Relaxed structures: Fm-3m NbN(100) on Cmcm CaSO4(010)

5 cells of NbN(100) on 1 of CaSO4(010), with [031] along [100]; the film is strained by +0.1% and −0.3% in the plane and +0.3% along its normal. The learned potential PET-MAD placed the film on the substrate, for up to three pairs of terminations. DFT then relaxed up to 6 Å on each side of the interface, with the rest of the substrate held and the rest of the film rigid, and the same atoms of each slab alone.

The interface (12 Ca, 30 N, 30 Nb, 48 O and 12 S atoms), relaxed in r2SCAN+rVV10:
132
Lattice="6.9452 0 0 0 6.9712 0 0 0 44.8" pbc="T T F"
O 2.242 1.742 6.609
O 4.696 1.746 6.6
S 3.472 1.742 7.406
Ca 6.942 1.737 7.487
O 0.01 4.022 7.695
O 0 6.422 7.691
O 3.478 0.542 8.312
O 3.475 2.939 8.315
S 0.001 5.223 8.537
Ca 3.47 5.225 8.806
O 1.187 5.23 9.447
O 5.753 5.22 9.438
O 1.19 1.741 9.683
O 5.757 1.74 9.684
Ca 3.472 1.741 10.491
S 0.001 1.742 10.56
O 3.473 4.044 10.894
O 3.473 6.409 10.891
O 0.001 0.558 11.445
O 0.002 2.925 11.444
Ca 0 5.228 11.738
S 3.473 5.227 11.784
O 2.284 5.228 12.65
O 4.661 5.228 12.65
O 2.284 1.743 12.783
O 4.661 1.743 12.783
Ca 0 1.743 13.64
S 3.473 1.743 13.656
O 0 4.049 13.982
O 0 6.408 13.982
O 3.473 0.563 14.54
O 3.473 2.922 14.54
S 0 5.228 14.866
Ca 3.473 5.228 14.883
O 1.188 5.228 15.74
O 5.757 5.228 15.74
O 1.188 1.743 15.873
O 5.757 1.743 15.873
S 0 1.743 16.747
Ca 3.473 1.743 16.73
O 3.473 4.049 17.073
O 3.473 6.408 17.073
O 0 0.563 17.631
O 0 2.922 17.631
Ca 0 5.228 17.973
S 3.473 5.228 17.956
O 2.284 5.228 18.83
O 4.661 5.228 18.83
O 2.284 1.743 18.963
O 4.661 1.743 18.963
S 3.473 1.742 19.834
Ca 0 1.743 19.91
O 6.863 4.047 20.152
O 0.085 6.41 20.154
O 3.465 0.568 20.733
O 3.479 2.918 20.731
S 0.001 5.228 21.049
Ca 3.473 5.229 21.013
O 1.19 5.134 21.91
O 5.756 5.32 21.909
O 5.776 1.53 22.341
O 1.167 1.961 22.349
Ca 3.472 1.745 22.864
O 3.737 4.063 23.128
O 3.21 6.397 23.124
S 6.941 1.742 23.254
S 3.474 5.232 23.993
O 0.242 0.56 24.101
O 6.694 2.917 24.113
Ca 0.003 5.225 24.239
O 2.281 4.907 24.796
O 4.67 5.557 24.793
N 1.446 2.462 26.744
N 0.011 5.221 26.713
N 5.504 0.995 26.792
N 4.216 3.741 26.814
N 2.746 6.671 26.864
Nb 0.636 0.43 27.068
Nb 3.464 1.742 27.059
Nb 6.333 3.037 27.053
Nb 2.172 4.582 27.064
Nb 4.789 5.817 27.061
Nb 5.684 1.092 29.041
Nb 1.275 2.349 29.015
Nb 4.095 3.957 29.034
Nb 6.92 5.203 28.994
N 3.479 1.729 29.1
Nb 2.849 6.47 29.075
N 0.781 0.222 29.188
N 6.161 3.209 29.178
N 1.971 4.424 29.223
N 4.954 6.005 29.223
N 5.435 0.92 31.271
N 1.484 2.521 31.253
N 4.3 3.744 31.252
N 0.004 5.202 31.342
N 2.684 6.737 31.287
Nb 0.595 0.477 31.402
Nb 3.474 1.809 31.409
Nb 6.351 2.925 31.39
Nb 2.244 4.606 31.389
Nb 4.694 5.809 31.399
N 0.697 0.311 33.522
Nb 5.558 1.008 33.522
N 3.475 1.705 33.522
Nb 1.391 2.402 33.522
N 6.253 3.099 33.522
Nb 4.169 3.796 33.522
N 2.086 4.493 33.522
Nb 0.002 5.191 33.522
N 4.864 5.888 33.522
Nb 2.78 6.585 33.522
N 5.559 1.006 35.687
N 1.392 2.4 35.687
N 4.17 3.795 35.687
N 0.003 5.189 35.687
N 2.781 6.583 35.687
Nb 0.699 0.309 35.876
Nb 3.477 1.703 35.876
Nb 6.255 3.098 35.876
Nb 2.088 4.492 35.876
Nb 4.866 5.886 35.876
Nb 5.57 1.006 37.799
Nb 1.403 2.401 37.799
Nb 4.181 3.795 37.799
Nb 0.014 5.189 37.799
Nb 2.792 6.583 37.799
N 0.71 0.31 38.074
N 3.488 1.704 38.074
N 6.266 3.098 38.074
N 2.099 4.493 38.074
N 4.877 5.887 38.074

The strained slab of Fm-3m NbN(100) alone (30 N and 30 Nb atoms), relaxed in r2SCAN+rVV10:
60
Lattice="6.9452 0 0 0 6.9712 0 0 0 25.6" pbc="T T F"
N 5.368 1.034 7.116
N 1.2 2.361 7.138
N 6.697 5.211 7.141
N 3.948 3.798 7.219
N 2.53 6.55 7.167
Nb 0.467 0.312 7.434
Nb 3.309 1.655 7.475
Nb 6.075 3.131 7.475
Nb 1.808 4.437 7.477
Nb 4.612 5.939 7.477
Nb 5.21 0.923 9.406
Nb 1.107 2.529 9.419
Nb 6.79 5.063 9.429
Nb 2.682 6.633 9.446
N 0.473 0.306 9.481
Nb 3.937 3.758 9.462
N 3.149 1.773 9.584
N 5.937 2.991 9.582
N 1.961 4.579 9.587
N 4.728 5.763 9.581
N 5.421 1.112 11.633
N 1.297 2.313 11.64
N 6.634 5.309 11.65
N 3.95 3.776 11.747
N 2.433 6.466 11.664
Nb 0.445 0.377 11.793
Nb 3.353 1.491 11.782
Nb 6.202 3.188 11.787
Nb 1.691 4.388 11.794
Nb 4.554 6.025 11.796
N 0.481 0.258 13.909
Nb 5.343 0.955 13.909
N 3.259 1.652 13.909
Nb 1.176 2.35 13.909
N 6.037 3.047 13.909
Nb 3.954 3.744 13.909
N 1.87 4.441 13.909
Nb 6.732 5.138 13.909
N 4.648 5.835 13.909
Nb 2.565 6.532 13.909
N 5.344 0.954 16.074
N 1.176 2.348 16.074
N 3.955 3.742 16.074
N 6.733 5.136 16.074
N 2.566 6.531 16.074
Nb 0.483 0.257 16.264
Nb 3.261 1.651 16.264
Nb 6.04 3.045 16.264
Nb 1.872 4.439 16.264
Nb 4.651 5.834 16.264
Nb 5.354 0.954 18.186
Nb 1.187 2.348 18.186
Nb 3.965 3.742 18.186
Nb 6.743 5.137 18.186
Nb 2.576 6.531 18.186
N 0.494 0.257 18.462
N 3.272 1.652 18.462
N 6.05 3.046 18.462
N 1.883 4.44 18.462
N 4.661 5.834 18.462
